Relaxed structures from a DFT study of these cases:
- the reaction O-H* + TiCl4 → O-TiCl3* + HCl at a full inhibitor layer of acetic acid (bound by AcOH + OH* → C2H3O2* + H2O; 3.4 per nm²), less one molecule per cell, on amorphous SiO2 with 4.1 OH per nm²
- TiCl4 adsorbed on a full inhibitor layer of acetic acid (bound by AcOH + OH* → C2H3O2* + H2O; 3.4 per nm²), less one molecule per cell, on amorphous SiO2 with 4.1 OH per nm²
- the reaction [C2H3O2]* + TiCl4 → Cl* + [C2H3O2]TiCl3 at a full inhibitor layer of acetic acid (bound by AcOH + OH* → C2H3O2* + H2O; 3.4 per nm²), less one molecule per cell, on amorphous SiO2 with 4.1 OH per nm²
- the reaction O-H* + TiCl4 → O-TiCl3* + HCl at a full inhibitor layer of acetic acid (bound by AcOH + OH* → C2H3O2* + H2O; 3.4 per nm²) on amorphous SiO2 with 4.1 OH per nm²
- the reaction [C2H3O2]* + TiCl4 → Cl* + [C2H3O2]TiCl3 at a full inhibitor layer of acetic acid (bound by AcOH + OH* → C2H3O2* + H2O; 3.4 per nm²) on amorphous SiO2 with 4.1 OH per nm²
- TiCl4 adsorbed on a full inhibitor layer of acetic acid (bound by AcOH + OH* → C2H3O2* + H2O; 3.4 per nm²) on amorphous SiO2 with 4.1 OH per nm²

They can include metastable forms and reference structures, such as a clean host or a free molecule. Learned potentials proposed many of the starting structures, and made any amorphous part.

A slab (C8H20O64Si29), relaxed in r2SCAN+rVV10 with the first 34 atoms held:
121
Lattice="12.0481 0 0 -0.1842 12.0409 0 0 0 27.5" pbc="T T F"
H 6.495 8.504 6
H 1.397 2.37 6.221
H 5.891 4.253 6.189
H 11.44 11.547 6.235
O 0.269 11.591 6.618
O 0.771 2.226 6.933
O 8.161 3.645 7.092
H 10.633 4.226 7.212
Si 6.606 3.958 7.436
Si 6.571 8.685 7.449
Si 0.771 0.764 7.654
O 7.192 10.182 7.743
H 2.94 4.14 7.884
Si 9.444 3.98 8.027
O 5.941 2.668 8.148
O 7.549 7.546 8.092
O 5.076 8.57 8.086
O 2.237 0.405 8.21
O 6.488 5.182 8.481
O 9.145 0.083 8.704
O 11.695 0.874 8.784
O 9.067 5.368 8.81
O 3.884 10.753 8.875
O 9.703 2.679 8.951
Si 7.654 6.183 8.968
Si 7.948 10.878 9
Si 3.326 0.06 9.347
Si 10.2 1.178 9.301
Si 4.285 9.267 9.312
O 8.806 9.659 9.647
O 2.968 8.441 9.835
O 6.863 11.426 10.101
O 5.329 9.28 10.562
O 2.308 11.819 10.685
Si 3.001 4.297 9.327
O 3.006 5.892 9.468
O 4.471 1.163 9.663
Si 5.351 2.522 9.655
O 4.368 3.747 9.988
O 1.789 3.576 10.128
O 7.314 6.46 10.522
Si 2.845 7.023 10.58
O 6.538 2.66 10.76
O 10.339 1.102 10.905
Si 9.201 9.484 11.218
O 1.411 6.778 11.296
O 10.685 10.013 11.494
O 11.742 3.28 11.57
O 4.133 7.039 11.585
Si 1.313 3.312 11.658
O 9.008 7.973 11.743
Si 7.106 11.49 11.712
O 9.047 3.181 11.759
Si 10.46 2.368 11.925
Si 4.971 8.406 11.92
Si 7.599 2.472 11.96
Si 7.669 7.085 11.962
Si 2.005 0.291 12.133
O 7.899 0.891 12.051
O 8.193 10.383 12.095
O 1.97 1.921 12.209
O 0.323 11.815 12.352
O 6.407 7.96 12.522
O 1.763 4.568 12.606
Si 1.228 6.102 12.774
Si 11.417 10.61 12.804
O 5.881 11.27 12.752
O 3.999 9.256 12.889
O 7.973 5.936 13.046
O 2.749 11.617 13.255
O 10.734 1.819 13.409
O 7.045 2.865 13.442
O 11.762 6.065 13.381
O 0.221 9.356 13.362
O 1.966 7.233 13.693
O 10.376 11.256 13.884
Si 3.354 10.285 13.966
H 5.615 4.777 14.083
H 5.182 6.467 14.254
Si 1.15 8.48 14.359
Si 5.89 11.383 14.393
Si 10.246 0.707 14.473
Si 8.557 5.699 14.53
O 9.202 4.219 14.569
O 8.676 1.039 14.732
Si 7.333 1.927 14.746
O 6.107 0.887 14.815
C 5.221 5.514 14.785
Si 11.306 6.487 14.893
O 9.724 6.784 14.882
O 2.267 9.513 14.894
O 7.151 10.482 14.948
O 4.529 10.752 14.957
H 4.222 5.237 15.112
H 9.512 3.881 15.428
O 0.104 7.786 15.4
O 1.631 5.002 15.474
O 7.437 5.936 15.692
H 9.44 9.564 15.71
O 11.022 0.826 15.885
O 11.517 5.252 15.987
C 6.121 5.654 15.968
O 7.211 2.815 16.128
C 0.684 4.668 16.144
C 7.643 10.574 16.222
H 8.212 8.544 16.431
H 10.596 1.434 16.505
C 8.675 9.532 16.486
H 0.567 2.633 16.643
O 9.278 2.909 16.993
O 7.261 11.413 16.996
O 5.78 5.581 17.114
C 8.07 2.905 17.16
C 0.698 3.584 17.167
H 9.114 9.684 17.468
H 1.671 3.563 17.653
H 11.939 3.696 17.887
H 6.76 3.942 18.427
C 7.386 3.047 18.467
H 6.724 2.192 18.615
H 8.114 3.118 19.269

A slab (C8Cl4H20O64Si29Ti), relaxed in r2SCAN+rVV10 with the first 34 atoms held:
126
Lattice="12.0481 0 0 -0.1842 12.0409 0 0 0 27.5" pbc="T T F"
H 6.495 8.504 6
H 1.397 2.37 6.221
H 5.891 4.253 6.189
H 11.44 11.547 6.235
O 0.269 11.591 6.618
O 0.771 2.226 6.933
O 8.161 3.645 7.092
H 10.633 4.226 7.212
Si 6.606 3.958 7.436
Si 6.571 8.685 7.449
Si 0.771 0.764 7.654
O 7.192 10.182 7.743
H 2.94 4.14 7.884
Si 9.444 3.98 8.027
O 5.941 2.668 8.148
O 7.549 7.546 8.092
O 5.076 8.57 8.086
O 2.237 0.405 8.21
O 6.488 5.182 8.481
O 9.145 0.083 8.704
O 11.695 0.874 8.784
O 9.067 5.368 8.81
O 3.884 10.753 8.875
O 9.703 2.679 8.951
Si 7.654 6.183 8.968
Si 7.948 10.878 9
Si 3.326 0.06 9.347
Si 10.2 1.178 9.301
Si 4.285 9.267 9.312
O 8.806 9.659 9.647
O 2.968 8.441 9.835
O 6.863 11.426 10.101
O 5.329 9.28 10.562
O 2.308 11.819 10.685
Si 3.002 4.297 9.322
O 3.013 5.891 9.464
O 4.473 1.163 9.663
Si 5.35 2.522 9.655
O 4.365 3.745 9.991
O 1.785 3.572 10.11
O 7.318 6.451 10.528
Si 2.838 7.023 10.572
O 6.538 2.668 10.757
O 10.334 1.1 10.906
Si 9.201 9.486 11.22
O 1.391 6.776 11.263
O 10.685 10.012 11.501
Si 1.308 3.311 11.639
O 11.738 3.279 11.552
O 4.119 7.041 11.588
O 8.997 7.976 11.746
Si 7.106 11.493 11.711
O 9.048 3.188 11.751
Si 10.457 2.371 11.918
Si 4.959 8.409 11.924
Si 7.599 2.482 11.957
Si 7.656 7.092 11.967
Si 2.003 0.293 12.132
O 7.888 0.899 12.054
O 8.201 10.394 12.094
O 1.971 1.927 12.2
O 0.318 11.824 12.345
O 6.394 7.962 12.522
O 1.757 4.575 12.577
Si 1.212 6.107 12.743
O 5.883 11.257 12.748
Si 11.416 10.619 12.809
O 3.982 9.274 12.871
O 7.954 5.955 13.075
O 2.744 11.627 13.26
O 10.733 1.835 13.407
O 7.058 2.889 13.439
O 11.759 6.054 13.371
O 0.228 9.37 13.365
H 4.225 5.403 13.561
O 1.956 7.238 13.652
O 10.38 11.275 13.889
Si 3.357 10.293 13.965
Si 1.169 8.488 14.346
H 3.733 3.919 14.439
H 5.426 4.412 14.416
C 4.399 4.78 14.433
Si 5.891 11.388 14.387
Si 10.246 0.726 14.473
Si 8.594 5.754 14.536
O 9.2 4.265 14.61
O 8.677 1.061 14.732
Si 7.325 1.936 14.735
O 6.096 0.902 14.771
O 9.759 6.851 14.824
Si 11.33 6.508 14.881
O 2.278 9.516 14.894
O 7.168 10.517 14.96
O 4.532 10.761 14.951
O 1.558 4.964 15.437
O 0.136 7.789 15.393
H 9.452 3.906 15.483
C 4.214 5.553 15.673
O 4.068 6.82 15.688
H 8.921 8.991 15.749
O 11.018 0.858 15.888
O 11.481 5.294 16.012
Cl 7.241 6.116 16.019
O 7.176 2.807 16.121
C 0.631 4.687 16.164
C 7.649 10.661 16.23
H 10.593 1.469 16.504
C 8.762 9.716 16.539
H 9.674 10.3 16.688
H 0.605 2.679 16.774
O 4.259 5.005 16.832
O 9.225 2.968 17.011
O 7.215 11.493 16.985
C 8.016 2.911 17.162
C 0.671 3.664 17.245
H 8.538 9.215 17.481
H 1.633 3.721 17.75
Ti 4.074 6.811 17.722
Cl 5.134 8.741 17.7
H 11.895 3.779 17.944
Cl 1.971 7.135 18.207
H 6.491 3.684 18.408
C 7.311 2.966 18.465
H 6.865 1.984 18.644
H 7.999 3.219 19.265
Cl 4.995 5.903 19.527

A slab (C6ClH17O62Si29), relaxed in r2SCAN+rVV10 with the first 34 atoms held:
115
Lattice="12.0481 0 0 -0.1842 12.0409 0 0 0 27.5" pbc="T T F"
H 6.495 8.504 6
H 1.397 2.37 6.221
H 5.891 4.253 6.189
H 11.44 11.547 6.235
O 0.269 11.591 6.618
O 0.771 2.226 6.933
O 8.161 3.645 7.092
H 10.633 4.226 7.212
Si 6.606 3.958 7.436
Si 6.571 8.685 7.449
Si 0.771 0.764 7.654
O 7.192 10.182 7.743
H 2.94 4.14 7.884
Si 9.444 3.98 8.027
O 5.941 2.668 8.148
O 7.549 7.546 8.092
O 5.076 8.57 8.086
O 2.237 0.405 8.21
O 6.488 5.182 8.481
O 9.145 0.083 8.704
O 11.695 0.874 8.784
O 9.067 5.368 8.81
O 3.884 10.753 8.875
O 9.703 2.679 8.951
Si 7.654 6.183 8.968
Si 7.948 10.878 9
Si 3.326 0.06 9.347
Si 10.2 1.178 9.301
Si 4.285 9.267 9.312
O 8.806 9.659 9.647
O 2.968 8.441 9.835
O 6.863 11.426 10.101
O 5.329 9.28 10.562
O 2.308 11.819 10.685
Si 3.001 4.299 9.326
O 3.008 5.894 9.461
O 4.471 1.164 9.663
Si 5.35 2.523 9.655
O 4.367 3.747 9.987
O 1.789 3.582 10.131
O 7.316 6.462 10.52
Si 2.849 7.021 10.577
O 6.538 2.662 10.759
O 10.337 1.103 10.907
Si 9.203 9.491 11.217
O 1.414 6.772 11.292
O 10.687 10.022 11.496
O 11.741 3.281 11.569
O 4.136 7.036 11.58
Si 1.313 3.313 11.659
O 9.011 7.981 11.741
Si 7.106 11.494 11.711
O 9.044 3.186 11.762
Si 10.456 2.373 11.922
Si 4.974 8.399 11.922
Si 7.593 2.48 11.965
Si 7.672 7.091 11.957
Si 2.01 0.29 12.135
O 7.893 0.897 12.056
O 8.197 10.391 12.094
O 1.968 1.92 12.208
O 0.33 11.811 12.366
O 6.412 7.959 12.522
O 1.759 4.565 12.614
O 5.879 11.267 12.748
Si 1.233 6.102 12.771
Si 11.413 10.613 12.812
O 3.996 9.255 12.881
O 8.008 5.937 13.03
O 2.761 11.62 13.255
O 10.726 1.832 13.412
O 7.044 2.876 13.446
O 11.768 6.06 13.388
O 0.201 9.352 13.38
O 1.964 7.237 13.688
O 10.371 11.269 13.885
Si 3.36 10.282 13.96
Si 1.151 8.481 14.361
Si 5.889 11.382 14.387
Si 10.235 0.718 14.47
Si 8.554 5.734 14.527
O 9.147 4.238 14.632
O 8.668 1.049 14.74
Si 7.32 1.933 14.743
O 6.1 0.887 14.806
Si 11.321 6.486 14.899
O 9.738 6.797 14.883
O 2.265 9.519 14.89
O 7.176 10.506 14.935
O 4.537 10.739 14.955
O 0.12 7.778 15.414
H 9.505 3.938 15.484
O 1.627 5.014 15.531
H 8.986 9.007 15.653
O 11.001 0.839 15.891
Cl 7.05 6.102 15.85
O 11.497 5.242 15.99
O 7.184 2.779 16.153
C 0.667 4.662 16.169
C 7.655 10.608 16.206
C 8.838 9.729 16.449
H 10.561 1.448 16.5
H 9.724 10.364 16.525
H 0.517 2.62 16.632
O 9.242 2.887 17.045
O 7.17 11.358 17.015
C 8.03 2.894 17.179
C 0.655 3.56 17.173
H 8.714 9.227 17.408
H 1.621 3.516 17.67
H 11.889 3.67 17.884
H 6.576 3.838 18.394
C 7.328 3.054 18.482
H 6.802 2.122 18.7
H 8.037 3.279 19.271
